Relaxed surfaces of ZrTa2N (P4/nmm)

Miller indices refer to the conventional cell with roughly a = 3.3 Å, c = 11.2 Å. A slab's termination, or an adsorbate's site, needn't be the most stable one. Unless it was free, the lattice is the bulk crystal's, which may come from another functional.

A (001) slab with N2Zr2 beyond the crystal's formula (N4Ta4Zr4), relaxed in r2SCAN:
12
Lattice="3.3229 0 0 0 3.3229 0 0 0 28.3918" pbc="T T F"
N 2.492 2.492 7.468
Zr 0.831 0.831 7.596
N 0.831 0.831 9.654
Zr 2.492 2.492 9.822
Ta 0.831 0.831 11.819
Ta 2.492 2.492 13.382
Ta 0.831 0.831 15.009
Ta 2.492 2.492 16.573
Zr 0.831 0.831 18.569
N 2.492 2.492 18.738
Zr 2.492 2.492 20.796
N 0.831 0.831 20.924

A (001) slab with N2Zr4 beyond the crystal's formula (N6Ta8Zr8), relaxed in r2SCAN:
22
Lattice="3.3229 0 0 0 6.6458 0 0 0 28.3918" pbc="T T F"
N 2.492 5.815 7.422
Zr 0.831 0.696 7.596
Zr 0.831 4.287 7.595
N 0.831 0.821 9.677
N 0.831 4.163 9.678
Zr 2.492 2.492 9.84
Zr 2.492 5.815 9.808
Ta 0.831 0.836 11.813
Ta 0.831 4.147 11.812
Ta 2.492 2.494 13.388
Ta 2.492 5.813 13.373
Ta 0.831 0.829 15.004
Ta 0.831 4.155 15.019
Ta 2.492 2.486 16.579
Ta 2.492 5.821 16.58
Zr 0.831 0.831 18.552
Zr 0.831 4.154 18.583
N 2.492 2.502 18.714
N 2.492 5.805 18.714
Zr 2.492 2.627 20.796
Zr 2.492 5.681 20.797
N 0.831 4.154 20.97

A (001) slab with Zr2 beyond the crystal's formula (N2Ta4Zr4), relaxed in r2SCAN:
10
Lattice="3.3229 0 0 0 3.3229 0 0 0 28.3676" pbc="T T F"
Zr 0.831 0.831 7.62
N 0.831 0.831 9.694
Zr 2.492 2.492 9.807
Ta 0.831 0.831 11.8
Ta 2.492 2.492 13.366
Ta 0.831 0.831 15.001
Ta 2.492 2.492 16.567
Zr 0.831 0.831 18.561
N 2.492 2.492 18.673
Zr 2.492 2.492 20.748

A (001) slab with H added as an adsorbate (HN8Ta16Zr8), relaxed in r2SCAN with the first 16 atoms held:
33
Lattice="6.6458 0 0 0 6.6458 0 0 0 23.9448" pbc="T T F"
N 0.831 0.831 6.2
N 4.154 0.831 6.2
N 0.831 4.154 6.2
N 4.154 4.154 6.2
Zr 2.492 2.492 6.401
Zr 5.815 2.492 6.401
Zr 2.492 5.815 6.401
Zr 5.815 5.815 6.401
Ta 0.831 0.831 8.358
Ta 4.154 0.831 8.358
Ta 0.831 4.154 8.358
Ta 4.154 4.154 8.358
Ta 2.492 2.492 9.908
Ta 5.815 2.492 9.908
Ta 2.492 5.815 9.908
Ta 5.815 5.815 9.908
Ta 0.843 0.843 11.541
Ta 4.141 0.842 11.539
Ta 0.843 4.141 11.541
Ta 4.141 4.142 11.539
Ta 2.497 2.492 13.131
Ta 5.812 2.492 13.101
Ta 2.491 5.815 13.1
Ta 5.815 5.815 13.069
Zr 0.786 0.791 15.022
Zr 4.194 0.785 15.015
Zr 0.786 4.194 15.022
Zr 4.194 4.2 15.015
N 5.813 2.492 15.268
N 2.491 5.815 15.268
N 5.813 5.815 15.256
N 2.479 2.492 15.426
H 2.539 2.492 16.448

A (001) slab with H added as an adsorbate (HN8Ta16Zr8), relaxed in r2SCAN with the first 16 atoms held:
33
Lattice="6.6458 0 0 0 6.6458 0 0 0 23.9448" pbc="T T F"
N 0.831 0.831 6.2
N 4.154 0.831 6.2
N 0.831 4.154 6.2
N 4.154 4.154 6.2
Zr 2.492 2.492 6.401
Zr 5.815 2.492 6.401
Zr 2.492 5.815 6.401
Zr 5.815 5.815 6.401
Ta 0.831 0.831 8.358
Ta 4.154 0.831 8.358
Ta 0.831 4.154 8.358
Ta 4.154 4.154 8.358
Ta 2.492 2.492 9.908
Ta 5.815 2.492 9.908
Ta 2.492 5.815 9.908
Ta 5.815 5.815 9.908
Ta 0.831 0.831 11.525
Ta 4.154 4.154 11.494
Ta 4.154 0.831 11.567
Ta 0.831 4.154 11.567
Ta 2.49 2.49 13.114
Ta 5.817 2.49 13.114
Ta 2.49 5.817 13.114
Ta 5.817 5.817 13.114
Zr 4.154 4.154 15.005
Zr 4.154 0.831 15.069
Zr 0.831 4.154 15.069
N 2.451 2.451 15.232
N 5.857 2.451 15.232
N 2.451 5.857 15.232
N 5.857 5.857 15.232
Zr 0.831 0.831 15.521
H 0.831 0.831 17.416

A (001) slab with OH added as an adsorbate (HN8OTa16Zr8), relaxed in r2SCAN with the first 16 atoms held:
34
Lattice="6.6458 0 0 0 6.6458 0 0 0 23.9448" pbc="T T F"
N 0.831 0.831 6.2
N 4.154 0.831 6.2
N 0.831 4.154 6.2
N 4.154 4.154 6.2
Zr 2.492 2.492 6.401
Zr 5.815 2.492 6.401
Zr 2.492 5.815 6.401
Zr 5.815 5.815 6.401
Ta 0.831 0.831 8.358
Ta 4.154 0.831 8.358
Ta 0.831 4.154 8.358
Ta 4.154 4.154 8.358
Ta 2.492 2.492 9.908
Ta 5.815 2.492 9.908
Ta 2.492 5.815 9.908
Ta 5.815 5.815 9.908
Ta 0.833 0.831 11.506
Ta 4.155 4.154 11.509
Ta 4.152 0.831 11.568
Ta 0.83 4.154 11.567
Ta 2.48 2.483 13.116
Ta 5.829 2.476 13.116
Ta 2.48 5.824 13.116
Ta 5.829 5.831 13.116
Zr 4.156 0.831 15.05
Zr 4.156 4.154 15.002
Zr 0.827 4.154 15.051
N 2.454 2.452 15.23
N 5.85 2.458 15.231
N 5.85 5.849 15.231
N 2.454 5.855 15.23
Zr 0.836 0.831 15.623
O 0.821 0.831 17.566
H 0.643 0.831 18.503

A (001) slab with OH added as an adsorbate (HN8OTa16Zr8), relaxed in r2SCAN with the first 16 atoms held:
34
Lattice="6.6458 0 0 0 6.6458 0 0 0 23.9448" pbc="T T F"
N 0.831 0.831 6.2
N 4.154 0.831 6.2
N 0.831 4.154 6.2
N 4.154 4.154 6.2
Zr 2.492 2.492 6.401
Zr 5.815 2.492 6.401
Zr 2.492 5.815 6.401
Zr 5.815 5.815 6.401
Ta 0.831 0.831 8.358
Ta 4.154 0.831 8.358
Ta 0.831 4.154 8.358
Ta 4.154 4.154 8.358
Ta 2.492 2.492 9.908
Ta 5.815 2.492 9.908
Ta 2.492 5.815 9.908
Ta 5.815 5.815 9.908
Ta 0.829 0.762 11.535
Ta 4.154 0.863 11.544
Ta 4.154 4.121 11.544
Ta 0.829 4.223 11.535
Ta 2.337 2.492 13.097
Ta 5.965 2.492 13.115
Ta 2.583 5.815 13.126
Ta 5.728 5.815 13.138
Zr 4.144 0.874 15.025
Zr 4.144 4.11 15.025
N 2.702 2.492 15.129
N 5.579 2.492 15.147
Zr 0.849 0.84 15.308
Zr 0.849 4.144 15.308
N 2.37 5.815 15.299
N 5.971 5.815 15.281
O 0.853 2.492 16.853
H 6.613 2.492 17.237
